Relaxed structures from a DFT study of interstitial Cl in Zn2SnO4 (P4122)

They can include metastable forms and reference structures, such as a clean host or a free molecule. Learned potentials proposed many of the starting structures, and made any amorphous part.

A periodic cell (ClO64Sn16Zn32, charge +1), relaxed in DD-RSH-CAM:
113
Lattice="6.133 6.133 -8.6148 6.133 -6.133 -8.6148 -6.133 6.133 -8.6148" pbc="T T T"
Zn 4.773 6.134 -23.733
O 6.074 4.572 -23.6
O 4.385 6.094 -21.751
O 4.575 3.24 -21.615
Zn 6.199 4.684 -21.525
O 7.768 3.187 -21.421
Zn 3.49 7.809 -21.079
O 2.945 4.547 -19.514
Sn 7.619 3.034 -19.375
O 6.309 4.538 -19.408
O 2.928 1.603 -19.284
O 6.234 1.574 -19.332
O 9.085 1.579 -19.271
O 2.77 7.722 -19.256
Zn 4.613 4.601 -18.333
O 1.572 0.101 -17.277
O 7.718 0.095 -17.269
Zn 6.115 1.388 -17.259
O 1.594 2.945 -17.336
O 7.74 2.924 -17.327
O 1.594 6.234 -17.255
O 1.597 9.088 -17.303
O 4.539 0.087 -17.201
O 10.701 0.11 -17.158
Zn 0.015 1.428 -17.223
Sn 3.062 1.456 -17.231
Sn 9.201 1.453 -17.22
O 4.575 6.228 -17.174
Zn 0.033 7.546 -17.19
Sn 3.082 7.59 -17.232
O 4.525 2.945 -17.141
Zn 1.552 4.596 -16.151
Zn 7.697 4.557 -16.128
O 3.182 1.607 -15.181
O 5.98 1.573 -15.183
O 9.313 1.647 -15.171
O 3.222 7.727 -15.18
Zn 4.697 -0.011 -15.1
O -0.091 1.611 -15.117
Sn -1.44 3.117 -15.106
Sn 4.654 3.081 -15.097
Zn 4.699 6.134 -15.063
O -0.064 7.729 -15.093
Sn -1.415 9.214 -15.051
O 3.221 -1.59 -14.974
O 6.041 4.546 -15.014
O -0.064 4.571 -15.002
O 3.195 4.551 -14.967
Zn -1.355 6.152 -15.038
Zn 7.562 1.518 -14.133
Zn 1.535 1.537 -13.965
Zn 1.577 7.668 -13.988
O -1.644 3.273 -13.086
O 4.565 -2.933 -13.032
Sn 9.165 -1.487 -12.951
O 4.578 -0.085 -12.978
O 4.554 3.22 -13.038
O 4.54 6.066 -12.981
Sn 3.111 -1.467 -12.926
Zn 6.138 -1.381 -12.927
O 7.734 -0.039 -12.886
Zn 0.001 4.712 -12.883
Sn 3.072 4.694 -12.925
Zn 6.097 4.777 -12.934
O 1.579 6.03 -12.856
O -1.564 6.061 -12.941
O 7.71 -2.931 -12.821
O 1.644 -0.117 -12.838
O 7.867 3.071 -12.794
O 1.63 3.187 -12.745
Zn 4.599 1.556 -11.86
Zn -1.537 7.697 -11.83
Cl -0.61 0.944 -11.591
O 3.006 -1.633 -10.864
O -3.221 4.548 -10.879
O 3.009 4.6 -10.859
O 6.21 4.592 -10.852
Sn 7.595 -3.049 -10.762
O 6.241 -1.561 -10.825
O 0.136 4.529 -10.788
Zn 1.403 6.151 -10.768
O 6.236 -4.536 -10.717
Zn 1.668 -0.107 -10.662
Zn 7.48 0.021 -10.735
O 6.175 1.614 -10.689
Sn 7.524 3.105 -10.724
Sn 1.602 3.157 -10.693
O 2.992 1.603 -10.621
O 0.318 1.609 -10.408
Zn 4.634 -1.536 -9.666
Zn -1.547 4.569 -9.702
Zn 4.624 4.61 -9.653
O 1.677 2.944 -8.669
O 1.664 0.075 -8.607
Sn 3.135 1.46 -8.562
O 4.55 -3.196 -8.517
O 4.604 0.095 -8.536
O -1.586 2.925 -8.512
O 4.59 2.952 -8.481
Zn 0.073 1.318 -8.43
Zn -4.565 4.603 -7.524
Zn 1.556 4.596 -7.524
O -0.082 1.578 -6.463
O 3.244 1.6 -6.521
Sn -1.442 3.073 -6.468
O 3.206 -1.542 -6.371
O 3.199 4.497 -6.371
O -0.086 4.561 -6.411
Zn 1.572 1.552 -5.373
Sn 3.061 -1.398 -4.319
O 1.552 -0.098 -4.265
Zn -1.528 1.557 -3.225
Zn 1.41 0.023 -2.148

A periodic cell (ClO64Sn16Zn32, net moment 1 μB), relaxed in DD-RSH-CAM:
113
Lattice="6.133 6.133 -8.6148 6.133 -6.133 -8.6148 -6.133 6.133 -8.6148" pbc="T T T"
Zn 4.743 6.139 -23.693
O 4.536 3.186 -21.656
O 4.527 6.028 -21.573
O 7.69 3.188 -21.454
Sn 3.065 4.646 -21.528
Zn 6.1 4.732 -21.532
Zn 4.576 7.67 -20.459
O 2.917 4.51 -19.485
O 6.25 1.583 -19.396
Sn 7.611 3.096 -19.406
O 6.202 4.539 -19.423
O 2.93 1.591 -19.277
O 9.082 1.575 -19.342
O 2.908 7.732 -19.288
Zn 4.557 4.566 -18.286
Zn 6.053 0.831 -17.635
O 8.194 3.223 -17.516
O 1.54 2.929 -17.352
O 1.561 0.091 -17.293
Sn 9.263 1.477 -17.27
O 1.545 6.223 -17.294
O 1.572 9.064 -17.342
O 4.436 0.009 -17.155
O 10.711 0.085 -17.208
Zn 0.004 1.403 -17.231
Sn 3.015 1.479 -17.221
O 4.524 6.226 -17.191
Sn 3.036 7.573 -17.241
O 4.391 2.975 -17.071
Zn 1.503 4.58 -16.177
Zn 1.51 10.724 -16.175
Cl 6.809 2.071 -15.883
O 9.438 1.549 -15.18
O 3.143 1.581 -15.174
O -0.119 7.709 -15.152
O 3.181 7.735 -15.199
O -0.068 1.574 -15.102
Sn -1.423 3.06 -15.074
Zn -1.427 6.126 -15.096
Zn 4.702 6.154 -15.082
Sn -1.47 9.198 -15.098
O 9.32 -1.605 -14.966
Zn 4.593 -0.04 -15.033
Sn 4.581 3.091 -15.03
O -0.106 4.571 -15.019
O 3.122 4.555 -14.974
O 5.965 4.585 -15.003
O -0.112 10.68 -15.035
O 5.64 1.453 -14.18
Zn 1.513 1.555 -13.958
Zn 1.519 7.692 -14.04
Zn 7.821 1.509 -13.804
O 4.522 -2.934 -13.067
O -1.606 3.202 -13.018
O 4.437 3.286 -12.975
O -1.603 6.045 -12.974
O 4.507 6.073 -12.995
Sn 3.012 -1.473 -12.946
Zn 6.087 -1.39 -12.916
O 4.477 -0.155 -12.887
O 1.529 -0.101 -12.886
Zn -0.035 4.743 -12.91
Sn 3.016 4.713 -12.942
Zn 6.082 4.764 -12.923
O 1.537 6.064 -12.909
O 7.714 -2.947 -12.83
O 7.717 -0.144 -12.832
O 1.529 3.231 -12.806
O 7.736 3.204 -12.806
Zn 4.561 1.556 -11.878
Zn -1.58 7.685 -11.88
O 2.924 -1.55 -10.944
O -3.234 4.541 -10.883
O 2.912 4.549 -10.894
Zn 1.561 6.144 -10.879
O 6.223 -4.571 -10.762
Sn 7.556 -3.075 -10.782
O 6.195 -1.596 -10.824
Zn 1.388 0.004 -10.783
Zn 7.491 -0.025 -10.755
Sn 1.422 3.09 -10.762
Sn 7.552 3.067 -10.768
O 0.072 4.604 -10.782
O 6.205 4.555 -10.836
O 0.071 1.593 -10.722
O 2.898 1.614 -10.679
O 6.201 1.578 -10.736
Zn 4.522 -1.578 -9.7
Zn -1.619 4.489 -9.734
Zn 4.565 4.591 -9.712
O 1.707 6.134 -8.79
O 1.547 0.116 -8.671
O 1.574 2.936 -8.722
O 4.519 0.082 -8.584
Zn -0.027 1.389 -8.628
Zn 6.094 1.386 -8.639
Sn 3.044 1.453 -8.637
O 4.667 -3.23 -8.512
O -1.618 2.913 -8.525
O 4.517 2.933 -8.53
Zn 1.548 -1.505 -7.537
Zn 1.564 4.566 -7.541
O 3.185 1.592 -6.583
O -0.104 1.591 -6.527
Sn -1.458 3.071 -6.484
O 3.201 -1.606 -6.356
O -2.965 4.532 -6.376
O -0.121 4.59 -6.449
Zn 1.531 1.542 -5.398
Sn 3.051 -1.451 -4.319
O 1.561 -0.098 -4.277
Zn -1.535 1.562 -3.274
Zn 1.385 -0.001 -2.165

A periodic cell (ClO64Sn16Zn32, charge -1), relaxed in DD-RSH-CAM:
113
Lattice="6.133 6.133 -8.6148 6.133 -6.133 -8.6148 -6.133 6.133 -8.6148" pbc="T T T"
Zn 4.752 6.146 -23.659
O 6.054 4.561 -23.629
O 4.524 3.19 -21.64
O 4.559 6.027 -21.576
Sn 3.066 4.691 -21.534
Zn 6.163 4.762 -21.544
O 7.749 3.199 -21.442
Zn 4.578 7.509 -20.214
O 2.902 4.503 -19.507
O 6.279 4.544 -19.473
O 6.24 1.584 -19.354
Sn 7.607 3.062 -19.4
O 2.72 7.789 -19.366
O 2.91 1.579 -19.306
O 9.075 1.587 -19.269
Zn 4.598 4.621 -18.428
O 4.553 6.599 -18.363
O 7.738 2.921 -17.351
O 1.563 0.074 -17.294
O 7.724 0.092 -17.279
Sn 3.069 1.407 -17.252
O 1.581 2.893 -17.345
O 1.556 6.215 -17.294
Sn 3.081 7.564 -17.316
O 1.577 9.078 -17.32
O 4.564 0.063 -17.246
Zn 0.01 1.401 -17.202
Zn 6.124 1.379 -17.243
Sn 9.202 1.451 -17.209
Zn -0.004 7.517 -17.208
O 10.689 0.1 -17.149
O 4.548 2.869 -17.147
Zn 7.724 4.53 -16.162
Zn 1.502 4.551 -16.155
Cl 4.231 5.601 -16.131
O 3.082 7.945 -15.277
O 3.243 1.426 -15.211
O 9.322 1.59 -15.16
Zn 4.73 -0.027 -15.098
O 6.035 1.537 -15.132
O -0.078 1.587 -15.104
Sn 4.646 3.011 -15.084
O -0.102 7.707 -15.116
Sn -1.432 9.21 -15.068
O 3.227 -1.554 -14.982
O 9.334 -1.6 -14.963
Sn -1.459 3.052 -15.021
O -0.126 4.555 -15.006
Zn -1.397 6.125 -15.05
O 6.226 4.314 -14.863
O 2.835 3.954 -14.817
Zn 5.645 6.179 -14.498
Zn 1.601 1.62 -14.002
Zn 7.656 1.554 -13.983
Zn 1.569 7.696 -14.041
O 4.542 -2.968 -13.056
O 4.526 3.145 -13
O -1.632 3.204 -12.987
Sn 3.029 4.648 -12.96
O -1.615 6.035 -12.953
Sn 3.083 -1.461 -12.94
Zn 6.131 -1.423 -12.943
O 1.62 -0.085 -12.9
O 4.576 -0.124 -12.946
O 7.695 -0.104 -12.888
Zn -0.026 4.696 -12.888
O 1.591 6.05 -12.904
O 4.575 5.969 -12.886
O 7.716 -2.911 -12.81
O 7.694 3.19 -12.774
Zn 6.078 4.436 -12.766
O 1.552 3.207 -12.74
Zn 4.565 1.493 -11.818
Zn -1.543 7.673 -11.843
Zn 4.571 7.682 -11.824
O 2.956 -1.603 -10.878
O -3.255 4.59 -10.875
O 2.961 4.577 -10.883
Sn 7.572 -3.064 -10.758
O 6.21 -1.583 -10.812
Zn 1.45 0.02 -10.813
Zn 7.476 0.037 -10.795
O 0.272 1.629 -10.828
O 0.114 4.59 -10.799
O 6.184 4.578 -10.762
Zn 1.411 6.153 -10.791
O 6.211 -4.55 -10.725
O 6.148 1.603 -10.678
Sn 1.513 3.12 -10.734
Sn 7.522 3.099 -10.713
O 2.976 1.593 -10.62
Zn 4.587 -1.553 -9.669
Zn -1.552 4.581 -9.738
Zn 4.551 4.593 -9.641
Zn -0.054 1.374 -8.786
O 1.63 2.952 -8.702
O 1.543 0.087 -8.629
Sn 3.054 1.438 -8.589
O -1.557 2.923 -8.558
O 4.535 -3.206 -8.478
O 4.534 0.077 -8.538
O 4.53 2.937 -8.486
Zn -4.56 4.577 -7.529
Zn 1.539 4.589 -7.529
O 3.239 1.59 -6.55
O 0.056 1.716 -6.533
Sn -1.472 3.062 -6.512
O -0.103 4.547 -6.427
O 3.198 -1.603 -6.348
Zn 1.696 1.643 -5.342
Sn 3.024 -1.463 -4.306
O 1.5 -0.094 -4.334
Zn 1.376 0.018 -2.18

A periodic cell (ClO64Sn16Zn32, net moment 1 μB), relaxed in HSE06:
113
Lattice="6.133 6.133 -8.6148 6.133 -6.133 -8.6148 -6.133 6.133 -8.6148" pbc="T T T"
Zn 4.759 6.173 -23.664
O 6.06 4.596 -23.626
O 4.544 3.225 -21.619
O 4.561 6.085 -21.567
O 7.747 3.216 -21.451
Sn 3.067 4.723 -21.535
Zn 6.157 4.788 -21.549
O 2.926 4.541 -19.487
O 6.265 4.559 -19.473
Sn 7.614 3.07 -19.395
O 2.927 1.599 -19.298
O 6.224 1.599 -19.349
O 9.081 1.589 -19.274
O 2.842 7.818 -19.341
Zn 4.62 4.448 -18.497
O 4.667 6.589 -18.089
O 1.557 0.09 -17.287
O 7.715 0.093 -17.272
O 1.595 2.934 -17.324
O 7.73 2.945 -17.33
O 1.542 6.277 -17.299
Sn 3.048 7.672 -17.275
O 1.569 9.139 -17.315
O 4.565 0.053 -17.203
Zn 0.006 1.415 -17.208
Sn 3.075 1.417 -17.232
Zn 6.129 1.378 -17.231
Sn 9.202 1.46 -17.206
O 10.696 0.099 -17.15
O 4.595 2.834 -17.141
Cl 4.055 5.438 -16.389
Zn 1.489 4.587 -16.166
O 3.234 1.461 -15.171
O 3.163 7.859 -15.224
Zn 4.747 -0.005 -15.08
O 6.066 1.548 -15.102
O -0.065 1.609 -15.105
O 9.332 1.606 -15.148
Zn -1.381 6.16 -15.058
O -0.077 7.734 -15.116
Sn -1.431 9.232 -15.063
O 6.058 -1.555 -15.012
O 9.335 -1.563 -14.972
O 3.203 -1.534 -14.966
Sn 4.669 3.003 -15.039
Sn -1.449 3.086 -15.05
O -0.105 4.594 -15.015
O 6.154 4.43 -14.905
O 2.903 4.074 -14.807
Zn 5.327 6.22 -14.673
Zn 1.585 1.616 -13.99
Zn 7.68 1.575 -13.978
Zn 1.574 7.713 -14.021
O 4.553 -2.929 -13.021
O -1.608 3.232 -12.995
O 4.563 3.188 -12.961
O -1.59 6.082 -12.965
Sn 3.075 -1.415 -12.909
Zn 6.134 -1.374 -12.912
O 4.576 -0.07 -12.936
O 7.704 -0.054 -12.855
O 1.594 -0.043 -12.869
Sn 3.041 4.673 -12.91
Zn -0.007 4.757 -12.905
O 4.556 6.043 -12.917
O 1.587 6.084 -12.883
O 7.715 -2.898 -12.82
O 1.545 3.213 -12.762
O 7.708 3.22 -12.808
Zn 6.119 4.587 -12.812
Zn 4.567 1.54 -11.804
Zn -1.563 1.572 -11.794
Zn -1.543 7.7 -11.843
O 2.949 -1.572 -10.851
O -3.233 4.612 -10.87
Sn 7.573 -3.048 -10.758
O 6.214 -1.552 -10.8
Zn 1.384 0.045 -10.775
Zn 7.491 0.05 -10.769
O 0.147 1.644 -10.811
O 0.089 4.611 -10.807
O 2.947 4.585 -10.848
O 6.185 4.606 -10.78
Zn 1.391 6.167 -10.776
O 6.204 -4.536 -10.715
O 6.177 1.618 -10.692
Sn 1.468 3.12 -10.742
Sn 7.541 3.119 -10.747
O 2.938 1.603 -10.636
Zn 4.586 -1.537 -9.677
Zn -1.559 4.614 -9.736
Zn 4.566 4.607 -9.649
Zn 0.029 1.514 -8.667
O 1.593 2.966 -8.686
O 1.539 0.099 -8.629
Sn 3.059 1.448 -8.594
Zn 6.111 1.419 -8.606
O 4.551 -3.184 -8.504
O 4.546 0.084 -8.545
O -1.572 2.996 -8.532
O 4.538 2.953 -8.502
Zn 1.574 -1.57 -7.539
Zn -4.574 4.625 -7.514
Zn 1.548 4.616 -7.515
O 3.222 1.608 -6.541
O 0.016 1.695 -6.545
Sn -1.47 3.115 -6.475
O 3.196 -1.567 -6.362
Zn 1.652 1.623 -5.34
Sn 3.042 -1.413 -4.312
O 1.521 -0.055 -4.292
Zn -1.557 1.591 -3.2
Zn 1.378 0.038 -2.167

A periodic cell (ClO64Sn16Zn32, charge -1), relaxed in r2SCAN:
113
Lattice="6.133 6.133 -8.6148 6.133 -6.133 -8.6148 -6.133 6.133 -8.6148" pbc="T T T"
Zn 4.773 6.146 -23.655
O 6.086 4.573 -23.623
O 4.54 3.197 -21.616
O 4.571 6.069 -21.584
O 7.732 3.201 -21.464
Sn 3.066 4.716 -21.531
Zn 6.158 4.781 -21.541
Zn 4.563 7.541 -20.235
O 2.89 4.519 -19.483
O 6.252 4.555 -19.473
Sn 7.592 3.061 -19.4
O 2.713 7.779 -19.39
O 2.904 1.565 -19.327
O 6.207 1.575 -19.348
O 9.073 1.571 -19.288
Zn 4.586 4.588 -18.419
O 4.555 6.564 -18.398
O 7.714 0.059 -17.281
Sn 3.066 1.388 -17.252
O 1.563 2.888 -17.326
O 7.722 2.916 -17.331
O 1.539 6.174 -17.297
Sn 3.079 7.538 -17.317
O 1.561 9.067 -17.285
O 4.578 0.034 -17.237
Zn 0.01 1.38 -17.201
Zn 6.128 1.36 -17.238
Sn 9.203 1.434 -17.206
O 4.563 2.873 -17.18
Zn -0.009 7.491 -17.209
O 10.703 0.068 -17.138
Zn 1.487 4.546 -16.17
Cl 4.272 5.596 -16.122
O 3.092 7.918 -15.253
O 3.247 1.41 -15.192
Zn 4.753 -0.028 -15.097
O 6.065 1.531 -15.137
O -0.042 1.573 -15.103
O 9.322 1.573 -15.136
Sn 4.659 3.018 -15.09
O -0.072 7.691 -15.12
Sn -1.413 9.209 -15.067
O 9.34 -1.584 -14.981
O 3.232 -1.546 -15.007
Sn -1.441 3.044 -15.012
O -0.101 4.566 -14.995
Zn -1.379 6.122 -15.043
O 6.276 4.308 -14.86
O 2.807 3.945 -14.848
Zn 5.698 6.187 -14.504
Zn 1.617 1.633 -13.997
Zn 7.661 1.57 -13.981
Zn 1.577 7.701 -14.036
O 4.559 -2.968 -13.036
O 4.589 -0.093 -12.956
O -1.616 3.192 -12.952
O 4.528 3.155 -12.991
Sn 3.022 4.676 -12.981
Sn 3.083 -1.445 -12.945
Zn 6.13 -1.405 -12.943
O 1.608 -0.054 -12.906
O 7.68 -0.071 -12.887
Zn -0.032 4.714 -12.877
O 4.579 6.011 -12.902
O -1.604 6.061 -12.949
O 1.565 6.086 -12.897
O 7.697 -2.901 -12.828
O 1.535 3.216 -12.759
O 7.686 3.187 -12.783
Zn 6.078 4.458 -12.764
Zn 4.555 1.503 -11.829
Zn -1.556 7.685 -11.839
Zn 4.561 7.692 -11.83
O 2.954 -1.585 -10.86
O 0.252 1.631 -10.853
O 2.965 4.608 -10.875
Sn 7.549 -3.063 -10.758
O 6.175 -1.567 -10.819
Zn 1.431 0.021 -10.819
Zn 7.453 0.039 -10.796
O -3.253 4.607 -10.843
O 0.086 4.606 -10.793
O 6.153 4.601 -10.757
Zn 1.39 6.158 -10.787
O 6.177 -4.564 -10.719
O 6.117 1.595 -10.671
Sn 1.507 3.13 -10.731
Sn 7.506 3.105 -10.698
O 2.975 1.58 -10.639
Zn 4.579 -1.566 -9.668
Zn -1.561 4.564 -9.731
Zn 4.535 4.581 -9.636
Zn -0.062 1.349 -8.797
O 1.614 2.948 -8.681
O -4.587 6.174 -8.682
O 1.523 0.056 -8.638
Sn 3.05 1.42 -8.588
O -1.544 2.912 -8.577
O 4.553 -3.209 -8.493
O 4.542 0.042 -8.53
O 4.543 2.932 -8.508
Zn 1.606 -1.605 -7.558
Zn -4.551 4.567 -7.524
Zn 1.556 4.578 -7.524
O 0.108 1.721 -6.564
O 3.246 1.57 -6.53
Sn -1.45 3.058 -6.512
O 3.203 -1.591 -6.361
O -0.07 4.559 -6.423
Zn 1.71 1.65 -5.33
Sn 3.026 -1.455 -4.296
O 1.49 -0.067 -4.321
Zn 1.36 0.02 -2.183

A periodic cell (ClO64Sn16Zn32, net moment 1 μB), relaxed in DD-RSH-CAM:
113
Lattice="6.133 6.133 -8.6148 6.133 -6.133 -8.6148 -6.133 6.133 -8.6148" pbc="T T T"
Zn 4.745 6.171 -23.666
O 6.041 4.587 -23.626
O 4.534 3.223 -21.631
Zn 6.157 4.773 -21.551
O 4.554 6.066 -21.569
O 7.754 3.216 -21.436
O 2.931 4.529 -19.501
O 6.278 4.549 -19.475
Sn 7.622 3.068 -19.392
O 2.93 1.606 -19.286
O 6.238 1.605 -19.346
O 9.079 1.597 -19.263
O 2.845 7.829 -19.33
Zn 4.626 4.429 -18.509
O 4.686 6.634 -18.13
O 1.561 0.104 -17.285
O 7.718 0.11 -17.269
O 1.604 2.933 -17.332
O 7.736 2.948 -17.337
O 1.55 6.298 -17.299
Sn 3.044 7.686 -17.275
O 1.576 9.143 -17.327
O 4.558 0.065 -17.201
O 10.688 0.117 -17.152
Zn 0.006 1.426 -17.209
Sn 3.072 1.422 -17.229
Zn 6.126 1.389 -17.225
Sn 9.199 1.469 -17.208
O 4.584 2.825 -17.124
Cl 4.08 5.455 -16.439
Zn 1.51 4.585 -16.149
O 3.229 1.469 -15.179
O 9.332 1.616 -15.162
O 3.159 7.871 -15.234
Zn 4.73 -0.003 -15.074
O -0.086 1.614 -15.106
O 6.046 1.555 -15.096
Sn -1.456 3.09 -15.053
Zn -1.388 6.159 -15.061
O -0.093 7.741 -15.115
Sn -1.442 9.229 -15.064
O 6.04 -1.559 -15.012
O 9.334 -1.573 -14.962
O 3.204 -1.54 -14.954
Sn 4.654 3.003 -15.035
O -0.116 4.587 -15.02
O 6.129 4.43 -14.901
O 2.922 4.085 -14.79
Zn 5.297 6.214 -14.67
Zn 1.575 1.607 -13.99
Zn 7.674 1.569 -13.978
Zn 1.567 7.708 -14.018
O 4.544 -2.931 -13.027
O -1.615 3.234 -13.011
O 4.559 3.184 -12.964
O -1.595 6.064 -12.968
Sn 3.075 -1.424 -12.908
Zn 6.134 -1.384 -12.911
Sn 9.199 -1.42 -12.923
O 1.597 -0.063 -12.867
O 4.57 -0.088 -12.93
O 7.711 -0.07 -12.854
Zn -0.005 4.745 -12.907
Sn 3.037 4.658 -12.899
O 4.551 6.02 -12.91
O 1.593 6.066 -12.881
O 7.723 -2.9 -12.808
O 1.55 3.21 -12.755
O 7.714 3.222 -12.798
Zn 6.12 4.574 -12.814
Zn 4.572 1.535 -11.802
Zn -1.555 1.571 -11.81
Zn -1.537 7.689 -11.846
O 2.948 -1.582 -10.861
O -3.233 4.604 -10.884
O 2.945 4.575 -10.851
Sn 7.584 -3.051 -10.755
O 6.233 -1.559 -10.799
Zn 1.388 0.045 -10.775
Zn 7.502 0.051 -10.767
O 0.161 1.655 -10.809
O 0.102 4.605 -10.805
O 6.202 4.597 -10.782
Zn 1.4 6.165 -10.774
O 6.221 -4.53 -10.715
O 6.193 1.624 -10.694
Sn 1.476 3.123 -10.749
Sn 7.551 3.118 -10.748
O 2.935 1.611 -10.624
Zn 4.592 -1.532 -9.678
Zn -1.554 4.621 -9.733
Zn 4.574 4.614 -9.651
Zn 0.043 1.543 -8.656
O 1.601 2.966 -8.7
O 1.545 0.122 -8.629
Zn 6.112 1.429 -8.607
Sn 3.064 1.457 -8.592
O 4.541 -3.185 -8.494
O 4.542 0.101 -8.548
O -1.58 2.993 -8.516
O 4.532 2.954 -8.492
Zn 1.565 -1.562 -7.534
Zn -4.581 4.63 -7.513
Zn 1.541 4.622 -7.515
O 3.219 1.617 -6.551
O -0.01 1.694 -6.534
Sn -1.48 3.118 -6.469
O 3.196 -1.574 -6.353
Zn 1.644 1.619 -5.342
Sn 3.042 -1.421 -4.313
O 1.53 -0.069 -4.292
Zn -1.552 1.581 -3.195
Zn 1.389 0.036 -2.166
